Relaxed structures: Fm-3m Pt(111) on P63mc MoN(11-20)

8 cells of Pt(111) on 1 of MoN(11-20), with [10-1] along [0001]; the film is strained by +3.0% and +1.3% in the plane and −2.6% along its normal. The learned potential PET-MAD placed the film on the substrate, for up to three pairs of terminations. DFT then relaxed up to 6 Å on each side of the interface, with the rest of the substrate held and the rest of the film rigid, and the same atoms of each slab alone.

The interface (Mo40N40Pt48), relaxed in r2SCAN+rVV10:
128
Lattice="5.6371 0 0 0 9.9304 0 0 0 40.32" pbc="T T F"
N 4.188 1.51 7.181
N 1.422 3.438 7.178
N 4.241 6.485 7.178
N 1.374 8.415 7.179
Mo 2.816 0.001 7.404
Mo 2.813 4.908 7.387
Mo 5.632 5.018 7.387
Mo 5.632 9.921 7.405
Mo 0.012 2.472 8.273
Mo 2.829 7.449 8.274
N 1.403 0.863 8.61
Mo 2.821 2.507 8.644
N 4.281 4.103 8.596
N 1.462 5.819 8.598
Mo 0.002 7.42 8.644
N 4.22 9.058 8.61
N 4.295 1.666 9.995
N 1.28 3.292 9.992
Mo 2.81 4.859 10.048
Mo 5.629 5.065 10.045
N 4.1 6.632 9.994
N 1.475 8.258 9.993
Mo 2.832 0.026 10.057
Mo 0.014 9.899 10.053
Mo 2.818 2.522 11.307
Mo 5.636 7.405 11.306
N 1.448 0.816 11.464
N 4.256 4.137 11.451
N 1.436 5.791 11.45
N 4.27 9.112 11.465
Mo 5.636 2.422 11.551
Mo 2.818 7.509 11.551
Mo 0.01 0.134 12.891
N 4.097 1.655 12.891
N 1.456 3.312 12.891
Mo 2.793 4.965 12.891
Mo 5.612 4.965 12.891
N 4.275 6.619 12.891
N 1.278 8.275 12.891
Mo 2.828 9.797 12.891
Mo 0.01 2.416 14.209
Mo 2.828 7.515 14.209
N 1.456 0.827 14.326
N 4.275 4.138 14.323
N 1.456 5.792 14.323
N 4.275 9.104 14.326
Mo 2.828 2.549 14.441
Mo 0.01 7.381 14.441
N 4.235 1.651 15.73
N 1.28 3.313 15.748
N 1.421 8.285 15.735
Mo 2.792 9.896 15.745
Mo 5.609 0.035 15.756
Mo 2.831 4.831 15.78
Mo 0.007 5.106 15.758
N 4.095 6.622 15.75
Mo 2.828 2.556 17.126
Mo 0.014 7.385 17.085
N 1.47 0.836 17.174
Mo 0.004 2.365 17.208
N 4.322 4.111 17.163
N 1.47 5.824 17.165
N 4.3 9.101 17.172
Mo 2.831 7.556 17.25
Mo 2.831 4.899 18.537
Mo 0.031 0.114 18.638
N 4.116 1.619 18.605
N 1.36 3.34 18.582
Mo 0.008 5.05 18.635
N 4.156 6.598 18.587
N 1.315 8.31 18.605
Mo 2.847 9.823 18.573
N 1.556 0.935 19.907
Mo 0.002 2.381 19.876
Mo 2.801 2.627 19.936
N 4.284 4.045 19.877
N 1.546 5.873 19.918
Mo 5.635 7.285 19.899
Mo 2.785 7.567 19.922
N 4.308 8.988 19.881
Pt 2.158 0.895 21.93
Pt 2.159 5.855 21.942
Pt 4.043 8.806 21.947
Pt 4.045 3.848 21.954
Pt 1.196 8.38 22.046
Pt 1.189 3.411 22.051
Pt 5.016 1.31 22.154
Pt 5.028 6.277 22.171
Pt 3.64 2.092 24.275
Pt 5.171 4.5 24.305
Pt 2.345 4.551 24.299
Pt 3.632 7.057 24.278
Pt 2.346 9.524 24.293
Pt 5.169 9.465 24.3
Pt 0.882 2.003 24.365
Pt 0.88 6.973 24.37
Pt 0.906 0.385 26.537
Pt 3.731 0.425 26.527
Pt 2.315 2.898 26.523
Pt 5.12 2.887 26.537
Pt 0.906 5.352 26.538
Pt 3.73 5.39 26.527
Pt 2.312 7.868 26.523
Pt 5.114 7.854 26.536
Pt 2.323 1.251 28.719
Pt 5.142 1.251 28.719
Pt 0.914 3.734 28.719
Pt 3.733 3.734 28.719
Pt 2.323 6.216 28.719
Pt 5.142 6.216 28.719
Pt 0.914 8.699 28.719
Pt 3.733 8.699 28.719
Pt 0.917 2.088 30.906
Pt 3.735 2.088 30.906
Pt 2.326 4.571 30.906
Pt 5.145 4.571 30.906
Pt 0.917 7.054 30.906
Pt 3.735 7.054 30.906
Pt 2.326 9.536 30.906
Pt 5.145 9.536 30.906
Pt 0.92 0.443 33.133
Pt 3.739 0.443 33.133
Pt 2.33 2.926 33.133
Pt 5.148 2.926 33.133
Pt 0.92 5.409 33.133
Pt 3.739 5.409 33.133
Pt 2.33 7.891 33.133
Pt 5.148 7.891 33.133

The strained slab of Fm-3m Pt(111) alone (Pt48), relaxed in r2SCAN+rVV10:
48
Lattice="5.6371 0 0 0 9.9304 0 0 0 25.6" pbc="T T F"
Pt 2.293 1.2 7.316
Pt 5.112 1.2 7.316
Pt 0.884 3.683 7.316
Pt 3.702 3.683 7.316
Pt 2.293 6.165 7.316
Pt 5.112 6.165 7.316
Pt 0.884 8.648 7.316
Pt 3.702 8.648 7.316
Pt 0.882 2.046 9.543
Pt 3.701 2.046 9.543
Pt 2.292 4.529 9.543
Pt 5.11 4.529 9.543
Pt 0.882 7.011 9.543
Pt 3.701 7.011 9.543
Pt 2.292 9.494 9.543
Pt 5.11 9.494 9.543
Pt 0.881 0.408 11.722
Pt 3.7 0.408 11.722
Pt 2.291 2.891 11.722
Pt 5.109 2.891 11.722
Pt 0.881 5.374 11.722
Pt 3.7 5.374 11.722
Pt 2.291 7.856 11.722
Pt 5.109 7.856 11.722
Pt 2.291 1.245 13.895
Pt 5.109 1.245 13.895
Pt 0.882 3.727 13.895
Pt 3.7 3.727 13.895
Pt 2.291 6.21 13.895
Pt 5.109 6.21 13.895
Pt 0.882 8.693 13.895
Pt 3.7 8.693 13.895
Pt 0.884 2.082 16.082
Pt 3.703 2.082 16.082
Pt 2.294 4.565 16.082
Pt 5.112 4.565 16.082
Pt 0.884 7.047 16.082
Pt 3.703 7.047 16.082
Pt 2.294 9.53 16.082
Pt 5.112 9.53 16.082
Pt 0.888 0.437 18.309
Pt 3.707 0.437 18.309
Pt 2.297 2.92 18.309
Pt 5.116 2.92 18.309
Pt 0.888 5.402 18.309
Pt 3.707 5.402 18.309
Pt 2.297 7.885 18.309
Pt 5.116 7.885 18.309

The interface (Mo40N40Pt48), relaxed in r2SCAN+rVV10:
128
Lattice="5.6371 0 0 0 9.9304 0 0 0 40.32" pbc="T T F"
N 1.451 0.957 7.184
N 4.27 3.988 7.196
N 1.453 5.939 7.192
N 4.266 8.97 7.188
Mo 0.028 2.392 7.384
Mo 2.852 2.537 7.411
Mo 0.032 7.383 7.411
Mo 2.85 7.53 7.385
Mo 5.631 0.042 8.482
Mo 2.825 4.908 8.491
Mo 0.007 5.015 8.501
Mo 2.812 9.88 8.481
N 4.185 1.625 8.624
N 1.34 3.333 8.605
N 4.16 6.589 8.607
N 1.365 8.297 8.625
N 1.481 0.824 10.003
Mo 2.813 2.588 10.023
N 4.279 4.144 9.987
N 1.462 5.778 9.985
Mo 5.631 7.337 10.021
N 4.299 9.098 10.005
Mo 5.635 2.415 10.101
Mo 2.814 7.512 10.104
Mo 0.005 0.136 11.43
Mo 2.827 4.908 11.397
Mo 0.008 5.019 11.392
Mo 2.825 9.794 11.431
N 4.102 1.655 11.456
N 1.415 3.314 11.459
N 4.237 6.616 11.461
N 1.282 8.272 11.455
Mo 0.01 2.416 12.765
Mo 2.828 7.515 12.765
N 1.456 0.827 12.882
N 4.275 4.138 12.88
N 1.456 5.792 12.88
N 4.275 9.104 12.882
Mo 2.828 2.549 12.997
Mo 0.01 7.381 12.997
Mo 2.793 0 14.314
Mo 5.612 0 14.314
N 4.275 1.654 14.314
N 1.278 3.31 14.314
Mo 2.828 4.832 14.314
Mo 0.01 5.099 14.314
N 4.097 6.62 14.314
N 1.456 8.277 14.314
N 1.469 0.823 15.735
Mo 2.834 2.553 15.672
N 4.296 4.13 15.73
N 1.496 5.8 15.729
Mo 0.015 7.358 15.679
N 4.289 9.106 15.738
Mo 2.829 7.562 15.848
Mo 0.016 2.386 15.862
Mo 5.633 0.105 17.144
Mo 5.626 5.044 17.109
N 4.122 1.637 17.169
N 1.383 3.326 17.158
Mo 2.805 4.882 17.175
N 4.212 6.6 17.156
N 1.294 8.29 17.165
Mo 2.81 9.825 17.181
Mo 2.801 7.523 18.513
N 1.504 0.862 18.592
Mo 5.615 2.416 18.579
Mo 2.806 2.609 18.618
N 4.3 4.118 18.578
N 1.496 5.803 18.591
N 4.28 9.065 18.583
Mo 5.634 7.366 18.673
Mo 5.598 0.131 19.838
N 4.119 1.568 19.895
N 1.341 3.402 19.894
Mo 2.811 4.839 19.931
Mo 5.61 5.139 19.864
N 4.102 6.53 19.905
N 1.368 8.358 19.887
Mo 2.792 9.833 19.925
Pt 1.881 3.337 21.935
Pt 1.886 8.307 21.934
Pt 3.822 1.398 21.968
Pt 3.831 6.369 21.972
Pt 4.753 8.823 22.05
Pt 1.03 0.894 22.054
Pt 4.751 3.852 22.06
Pt 1.048 5.863 22.071
Pt 2.24 2.083 24.277
Pt 5.069 2.065 24.265
Pt 0.763 4.485 24.347
Pt 3.542 4.612 24.286
Pt 5.066 7.034 24.271
Pt 2.237 7.053 24.286
Pt 0.772 9.45 24.341
Pt 3.551 9.572 24.286
Pt 2.232 0.447 26.513
Pt 5.044 0.442 26.517
Pt 0.826 2.893 26.519
Pt 3.648 2.933 26.507
Pt 2.227 5.411 26.515
Pt 5.039 5.405 26.519
Pt 0.824 7.862 26.521
Pt 3.647 7.9 26.51
Pt 0.831 1.276 28.702
Pt 3.649 1.276 28.702
Pt 2.24 3.759 28.702
Pt 5.059 3.759 28.702
Pt 0.831 6.241 28.702
Pt 3.649 6.241 28.702
Pt 2.24 8.724 28.702
Pt 5.059 8.724 28.702
Pt 2.243 2.113 30.889
Pt 5.061 2.113 30.889
Pt 0.834 4.596 30.889
Pt 3.652 4.596 30.889
Pt 2.243 7.079 30.889
Pt 5.061 7.079 30.889
Pt 0.834 9.561 30.889
Pt 3.652 9.561 30.889
Pt 2.246 0.468 33.117
Pt 5.065 0.468 33.117
Pt 0.837 2.951 33.117
Pt 3.656 2.951 33.117
Pt 2.246 5.433 33.117
Pt 5.065 5.433 33.117
Pt 0.837 7.916 33.117
Pt 3.656 7.916 33.117

The interface (Mo40N40Pt48), relaxed in r2SCAN+rVV10:
128
Lattice="5.6371 0 0 0 9.9304 0 0 0 40.32" pbc="T T F"
N 4.244 8.988 6.727
N 1.451 5.931 6.757
Mo 0.034 7.427 6.886
Mo 2.841 7.53 6.868
N 4.201 6.532 8.003
N 1.36 3.403 8.147
Mo 0.107 5.057 8.139
N 1.401 8.34 8.065
Mo 5.545 9.87 8.143
N 4.222 1.556 8.164
Mo 2.744 4.979 8.184
Mo 2.912 9.85 8.17
Mo 2.823 2.545 9.205
N 1.436 0.856 9.383
N 4.265 4.109 9.388
Mo 5.629 7.415 9.446
N 1.425 5.812 9.523
Mo 2.812 7.473 9.54
N 4.272 9.074 9.524
Mo 0.004 2.451 9.554
Mo 0.014 0.14 10.894
N 4.104 1.669 10.905
N 1.484 3.274 10.897
Mo 0.006 4.882 10.886
Mo 2.849 4.931 10.886
N 4.284 6.603 10.903
N 1.295 8.276 10.905
Mo 2.81 9.84 10.922
Mo 0.01 2.416 12.219
Mo 2.828 7.515 12.219
N 1.456 0.827 12.336
N 4.275 4.138 12.334
N 1.456 5.792 12.334
N 4.275 9.104 12.336
Mo 2.828 2.549 12.451
Mo 0.01 7.381 12.451
Mo 2.793 0 13.768
Mo 5.612 0 13.768
N 4.275 1.654 13.768
N 1.278 3.31 13.768
Mo 2.828 4.832 13.768
Mo 0.01 5.099 13.768
N 4.097 6.62 13.768
N 1.456 8.277 13.768
Mo 2.828 2.549 15.086
Mo 0.01 7.381 15.086
N 1.456 0.827 15.2
N 4.275 4.138 15.203
N 1.456 5.792 15.203
N 4.275 9.104 15.2
Mo 0.005 2.396 15.321
Mo 2.82 7.557 15.282
Mo 0.004 0.127 16.649
N 4.089 1.649 16.613
N 1.413 3.309 16.602
Mo 2.803 4.876 16.65
Mo 5.615 5.033 16.589
N 4.2 6.608 16.601
N 1.271 8.279 16.619
Mo 2.808 9.805 16.614
Mo 5.603 2.397 18.02
N 1.474 5.792 18.036
Mo 2.797 7.516 17.995
N 4.294 9.088 18.022
N 1.488 0.866 18.067
N 4.301 4.131 18.064
Mo 5.616 7.348 18.105
Mo 2.797 2.608 18.162
Mo 5.568 0.14 19.338
N 4.125 1.584 19.329
N 1.289 3.383 19.344
Mo 2.763 4.81 19.402
N 4.074 6.566 19.442
N 1.28 8.328 19.431
Mo 5.615 5.082 19.485
Mo 2.807 9.835 19.466
N 1.558 5.893 20.672
Mo 5.591 7.249 20.749
N 4.381 9.036 20.669
Mo 2.776 7.691 20.758
Pt 1.979 0.165 22.099
Pt 4.782 4.782 22.086
Pt 0.571 2.473 22.254
Pt 3.407 2.466 22.321
Pt 4.83 0.052 22.389
Pt 1.967 4.898 22.378
Pt 4.1 7.338 22.933
Pt 1.277 7.579 22.93
Pt 0.977 1 24.616
Pt 2.28 3.394 24.627
Pt 5.117 3.377 24.614
Pt 3.794 1.007 24.711
Pt 3.731 5.703 24.846
Pt 0.897 5.795 24.817
Pt 2.6 8.533 24.934
Pt 5.387 8.5 24.941
Pt 2.473 1.803 26.97
Pt 5.305 1.796 26.972
Pt 1.035 4.215 26.971
Pt 3.859 4.19 26.993
Pt 2.426 6.736 27.009
Pt 5.243 6.723 27.015
Pt 1.108 9.314 27.046
Pt 3.929 9.297 27.064
Pt 2.479 0.143 29.198
Pt 5.298 0.143 29.198
Pt 1.07 2.626 29.198
Pt 3.889 2.626 29.198
Pt 2.479 5.109 29.198
Pt 5.298 5.109 29.198
Pt 1.07 7.591 29.198
Pt 3.889 7.591 29.198
Pt 1.073 0.981 31.385
Pt 3.892 0.981 31.385
Pt 2.482 3.463 31.385
Pt 5.301 3.463 31.385
Pt 1.073 5.946 31.385
Pt 3.892 5.946 31.385
Pt 2.482 8.429 31.385
Pt 5.301 8.429 31.385
Pt 2.486 1.818 33.612
Pt 5.304 1.818 33.612
Pt 1.077 4.301 33.612
Pt 3.895 4.301 33.612
Pt 2.486 6.783 33.612
Pt 5.304 6.783 33.612
Pt 1.077 9.266 33.612
Pt 3.895 9.266 33.612
